Relaxed surfaces of Ba3O13NbSc4Sr2 (P4/mmm)

Miller indices refer to the conventional cell with roughly a = 4.1 Å, c = 39.5 Å. A slab's termination, or an adsorbate's site, needn't be the most stable one. Unless it was free, the lattice is the bulk crystal's, which may come from another functional.

A (001) slab with BaSc2Sr2O5 beyond the crystal's formula (Ba7Nb2O31Sc10Sr6), relaxed in PBEsol:
56
Lattice="4.0757 0 0 0 4.0757 0 0 0 63.1484" pbc="T T F"
Sr 2.038 2.038 8.019
O 2.038 0 9.398
O 0 2.038 9.398
Sc 0 0 9.799
O 0 0 11.777
Ba 2.038 2.038 11.985
Sc 0 0 13.779
O 2.038 0 14.035
O 0 2.038 14.035
Sr 2.038 2.038 15.777
O 2.038 0 17.318
O 0 2.038 17.318
Sc 0 0 17.664
O 0 0 19.643
Ba 2.038 2.038 19.681
Sc 0 0 21.616
O 2.038 0 21.937
O 0 2.038 21.937
Sr 2.038 2.038 23.569
O 2.038 0 25.182
O 0 2.038 25.182
Sc 0 0 25.526
Ba 2.038 2.038 27.415
O 0 0 27.499
O 2.038 0 29.534
O 0 2.038 29.534
Nb 0 0 29.556
O 0 0 31.574
Ba 2.038 2.038 31.574
Nb 0 0 33.592
O 2.038 0 33.614
O 0 2.038 33.614
O 0 0 35.65
Ba 2.038 2.038 35.733
Sc 0 0 37.623
O 2.038 0 37.966
O 0 2.038 37.966
Sr 2.038 2.038 39.579
O 2.038 0 41.211
O 0 2.038 41.211
Sc 0 0 41.532
O 0 0 43.506
Ba 2.038 2.038 43.467
Sc 0 0 45.485
O 2.038 0 45.83
O 0 2.038 45.83
Sr 2.038 2.038 47.371
O 2.038 0 49.114
O 0 2.038 49.114
Sc 0 0 49.369
Ba 2.038 2.038 51.163
O 0 0 51.371
Sc 0 0 53.349
O 2.038 0 53.75
O 0 2.038 53.75
Sr 2.038 2.038 55.129

A (001) slab with Ba3Sc6Sr4O15 beyond the crystal's formula (Ba9Nb2O41Sc14Sr8), relaxed in PBEsol:
74
Lattice="4.0757 0 0 0 4.0757 0 0 0 78.8073" pbc="T T F"
Sr 2.038 2.038 8.014
O 2.038 0 9.393
O 0 2.038 9.393
Sc 0 0 9.794
O 0 0 11.772
Ba 2.038 2.038 11.981
Sc 0 0 13.773
O 2.038 0 14.028
O 0 2.038 14.028
Sr 2.038 2.038 15.773
O 2.038 0 17.308
O 0 2.038 17.308
Sc 0 0 17.66
O 0 0 19.637
Ba 2.038 2.038 19.687
Sc 0 0 21.611
O 2.038 0 21.928
O 0 2.038 21.928
Sr 2.038 2.038 23.57
O 2.038 0 25.165
O 0 2.038 25.165
Sc 0 0 25.505
O 0 0 27.477
Ba 2.038 2.038 27.484
Sc 0 0 29.449
O 2.038 0 29.782
O 0 2.038 29.782
Sr 2.038 2.038 31.392
O 2.038 0 33.018
O 0 2.038 33.018
Sc 0 0 33.357
Ba 2.038 2.038 35.236
O 0 0 35.331
Nb 0 0 37.386
O 2.038 0 37.366
O 0 2.038 37.366
O 0 0 39.404
Ba 2.038 2.038 39.404
Nb 0 0 41.422
O 2.038 0 41.442
O 0 2.038 41.442
O 0 0 43.477
Ba 2.038 2.038 43.571
Sc 0 0 45.451
O 2.038 0 45.789
O 0 2.038 45.789
Sr 2.038 2.038 47.415
O 2.038 0 49.026
O 0 2.038 49.026
Sc 0 0 49.359
O 0 0 51.33
Ba 2.038 2.038 51.323
Sc 0 0 53.302
O 2.038 0 53.642
O 0 2.038 53.642
Sr 2.038 2.038 55.238
O 2.038 0 56.88
O 0 2.038 56.88
Sc 0 0 57.196
Ba 2.038 2.038 59.12
O 0 0 59.171
Sc 0 0 61.147
O 2.038 0 61.499
O 0 2.038 61.499
Sr 2.038 2.038 63.035
O 2.038 0 64.779
O 0 2.038 64.779
Sc 0 0 65.034
Ba 2.038 2.038 66.826
O 0 0 67.035
Sc 0 0 69.014
O 2.038 0 69.414
O 0 2.038 69.414
Sr 2.038 2.038 70.794

A (001) slab with BaO beyond the crystal's formula (Ba7Nb2O27Sc8Sr4), relaxed in PBEsol:
48
Lattice="4.0757 0 0 0 4.0757 0 0 0 55.3208" pbc="T T F"
O 0 0 7.876
Ba 2.038 2.038 8.115
Sc 0 0 9.807
O 2.038 0 10.176
O 0 2.038 10.176
Sr 2.038 2.038 11.82
O 2.038 0 13.424
O 0 2.038 13.424
Sc 0 0 13.756
O 0 0 15.728
Ba 2.038 2.038 15.727
Sc 0 0 17.699
O 2.038 0 18.038
O 0 2.038 18.038
Sr 2.038 2.038 19.643
O 2.038 0 21.275
O 0 2.038 21.275
Sc 0 0 21.612
Ba 2.038 2.038 23.49
O 0 0 23.587
Nb 0 0 25.642
O 2.038 0 25.622
O 0 2.038 25.622
O 0 0 27.66
Ba 2.038 2.038 27.66
Nb 0 0 29.679
O 2.038 0 29.699
O 0 2.038 29.699
O 0 0 31.734
Ba 2.038 2.038 31.831
Sc 0 0 33.708
O 2.038 0 34.046
O 0 2.038 34.046
Sr 2.038 2.038 35.678
O 2.038 0 37.282
O 0 2.038 37.282
Sc 0 0 37.621
O 0 0 39.592
Ba 2.038 2.038 39.594
Sc 0 0 41.564
O 2.038 0 41.897
O 0 2.038 41.897
Sr 2.038 2.038 43.501
O 2.038 0 45.145
O 0 2.038 45.145
Sc 0 0 45.514
Ba 2.038 2.038 47.205
O 0 0 47.444

A (001) slab with Ba2NbO4 beyond the crystal's formula (Ba11Nb4O43Sc12Sr6), relaxed in PBEsol:
76
Lattice="4.0757 0 0 0 4.0757 0 0 0 79.2054" pbc="T T F"
O 0 0 7.904
Ba 2.038 2.038 8.142
Sc 0 0 9.834
O 2.038 0 10.203
O 0 2.038 10.203
Sr 2.038 2.038 11.847
O 2.038 0 13.455
O 0 2.038 13.455
Sc 0 0 13.796
Ba 2.038 2.038 15.687
O 0 0 15.768
Nb 0 0 17.826
O 2.038 0 17.804
O 0 2.038 17.804
O 0 0 19.843
Ba 2.038 2.038 19.846
Nb 0 0 21.861
O 2.038 0 21.879
O 0 2.038 21.879
O 0 0 23.912
Ba 2.038 2.038 24.016
Sc 0 0 25.887
O 2.038 0 26.218
O 0 2.038 26.218
Sr 2.038 2.038 27.857
O 2.038 0 29.451
O 0 2.038 29.451
Sc 0 0 29.795
O 0 0 31.764
Ba 2.038 2.038 31.78
Sc 0 0 33.736
O 2.038 0 34.065
O 0 2.038 34.065
Sr 2.038 2.038 35.687
O 2.038 0 37.295
O 0 2.038 37.295
Sc 0 0 37.632
O 0 0 39.603
Ba 2.038 2.038 39.603
Sc 0 0 41.574
O 2.038 0 41.91
O 0 2.038 41.91
Sr 2.038 2.038 43.518
O 2.038 0 45.14
O 0 2.038 45.14
Sc 0 0 45.469
O 0 0 47.441
Ba 2.038 2.038 47.425
Sc 0 0 49.411
O 2.038 0 49.755
O 0 2.038 49.755
Sr 2.038 2.038 51.348
O 2.038 0 52.987
O 0 2.038 52.987
Sc 0 0 53.319
Ba 2.038 2.038 55.189
O 0 0 55.293
Nb 0 0 57.344
O 2.038 0 57.326
O 0 2.038 57.326
O 0 0 59.363
Ba 2.038 2.038 59.359
Nb 0 0 61.38
O 2.038 0 61.402
O 0 2.038 61.402
O 0 0 63.437
Ba 2.038 2.038 63.519
Sc 0 0 65.409
O 2.038 0 65.75
O 0 2.038 65.75
Sr 2.038 2.038 67.359
O 2.038 0 69.002
O 0 2.038 69.002
Sc 0 0 69.371
Ba 2.038 2.038 71.063
O 0 0 71.301
